Relaxed structures: Im-3m Cs(110) on I4/mmm Bi2O2Te(103)

4 cells of Cs(110) on 3 of Bi2O2Te(103), with [1-11] along [3-3-1]; the film is strained by +0.0% and −3.1% in the plane and +0.8% along its normal. The learned potential PET-MAD placed the film on the substrate, for up to three pairs of terminations. DFT then relaxed up to 6 Å on each side of the interface, with the rest of the substrate held and the rest of the film rigid, and the same atoms of each slab alone.

The interface (Bi48Cs12O48Te24), relaxed in r2SCAN+rVV10:
132
Lattice="-5.9695 -8.714 0 5.9695 -8.714 0 0 0 46.08" pbc="T T F"
O -2.002 -10.822 6.584
O 1.978 -10.822 6.584
O -0.012 -2.108 6.584
Bi -2 -13.008 7.101
Bi 1.98 -13.008 7.101
Bi -0.01 -4.294 7.101
Te -0.007 -15.702 7.204
Te -1.997 -6.988 7.204
Te 1.983 -6.988 7.204
Bi -4.012 -9.978 7.358
Bi -0.033 -9.978 7.358
Bi 3.947 -9.978 7.358
O -0.009 -12.143 7.887
O -1.999 -3.429 7.887
O 1.98 -3.429 7.887
O -1.994 -13.392 9.3
O 1.986 -13.392 9.3
O -0.004 -4.678 9.3
Bi -3.977 -6.981 9.745
Bi 0.002 -6.981 9.745
Bi 3.982 -6.981 9.745
Te -1.982 -9.761 9.986
Te 1.998 -9.761 9.986
Te 0.008 -1.047 9.986
Bi -0.003 -12.592 10.239
Bi -1.993 -3.879 10.239
Bi 1.987 -3.879 10.239
O 0.002 -14.762 10.748
O -1.988 -6.049 10.748
O 1.992 -6.049 10.748
O -3.98 -7.472 12.168
O 0 -7.472 12.168
O 3.98 -7.472 12.168
Bi -3.98 -9.73 12.776
Bi 0 -9.73 12.776
Bi 3.98 -9.73 12.776
Te -1.99 -12.511 12.893
Te 1.99 -12.511 12.893
Te 0 -3.796 12.893
Bi 0 -15.291 13.01
Bi -1.99 -6.577 13.01
Bi 1.99 -6.577 13.01
O -1.99 -8.835 13.618
O 1.99 -8.835 13.618
O 0 -0.121 13.618
O -3.98 -10.198 15.067
O 0 -10.198 15.067
O 3.98 -10.198 15.067
Bi 0 -12.457 15.675
Bi -1.99 -3.743 15.675
Bi 1.99 -3.743 15.675
Te -3.98 -6.523 15.792
Te 0 -6.523 15.792
Te 3.98 -6.523 15.792
Bi -1.99 -9.303 15.909
Bi 1.99 -9.303 15.909
Bi 0 -0.589 15.909
O -1.99 -11.561 16.517
O 1.99 -11.561 16.517
O 0 -2.847 16.517
O 0 -12.925 17.966
O -1.99 -4.21 17.966
O 1.99 -4.21 17.966
Bi 0 -15.183 18.574
Bi -1.99 -6.469 18.574
Bi 1.99 -6.469 18.574
Te -3.98 -9.249 18.691
Te 0 -9.249 18.691
Te 3.98 -9.249 18.691
Bi -1.99 -12.029 18.808
Bi 1.99 -12.029 18.808
Bi 0 -3.315 18.808
O -1.99 -14.288 19.416
O 1.99 -14.288 19.416
O 0 -5.574 19.416
O 0 -15.651 20.866
O -1.99 -6.937 20.866
O 1.99 -6.937 20.866
Bi -1.99 -9.195 21.473
Bi 1.99 -9.195 21.473
Bi 0 -0.481 21.473
Te 0 -11.975 21.59
Te -1.99 -3.261 21.59
Te 1.99 -3.261 21.59
Bi -3.98 -6.042 21.707
Bi 0 -6.042 21.707
Bi 3.98 -6.042 21.707
O -3.98 -8.3 22.315
O 0 -8.3 22.315
O 3.98 -8.3 22.315
O 1.992 -9.664 23.796
O -1.971 -9.625 23.761
O -0.02 -0.953 23.786
Bi -1.952 -11.855 24.198
Te -0.041 -14.812 24.402
Bi 1.959 -11.924 24.421
Bi 0.004 -3.227 24.383
Bi 3.964 -8.668 24.527
Te 1.983 -6.064 24.501
Te -1.985 -5.969 24.493
Bi 0.001 -8.763 24.599
Bi -4.071 -8.655 24.571
O -3.97 -11.008 25.161
O 0.003 -11.019 25.17
O 3.959 -11.033 25.294
O -1.943 -12.43 26.44
O 1.851 -12.489 26.618
O 0.129 -3.708 26.703
Bi -3.32 -6.179 27.059
Bi 3.937 -5.78 27.145
Bi -3.888 -11.296 27.303
Bi 0.008 -11.712 27.442
Bi 4.033 -11.185 27.442
Te -1.918 -8.853 27.539
Te 0.066 -0.3 27.613
Bi 0.159 -5.692 27.711
Te 2.082 -9.013 28.073
O 2.251 -5.023 28.276
O -0.47 -13.642 28.414
O -0.432 -5.187 29.624
Cs 2.838 -13.179 30.337
Cs 4.644 -6.947 30.434
Cs -0.376 -7.912 30.758
Cs 1.434 -3.524 30.769
Cs -1.456 -11.085 35.241
Cs -4.441 -6.728 35.241
Cs 1.529 -6.728 35.241
Cs -1.456 -2.371 35.241
Cs 1.53 -11.086 39.624
Cs -1.455 -6.729 39.624
Cs 4.515 -6.729 39.624
Cs 1.53 -2.372 39.624

The strained slab of Im-3m Cs(110) alone (Cs12), relaxed in r2SCAN+rVV10:
12
Lattice="-5.9695 -8.714 0 5.9695 -8.714 0 0 0 22.4" pbc="T T F"
Cs 1.463 -10.819 6.824
Cs -1.552 -6.462 6.804
Cs 4.424 -6.473 6.81
Cs 1.462 -2.134 6.809
Cs 1.39 -15.242 11.212
Cs -1.595 -10.885 11.212
Cs 4.374 -10.885 11.212
Cs 1.39 -6.528 11.212
Cs 1.391 -10.886 15.596
Cs -1.594 -6.529 15.596
Cs 4.376 -6.529 15.596
Cs 1.391 -2.172 15.596
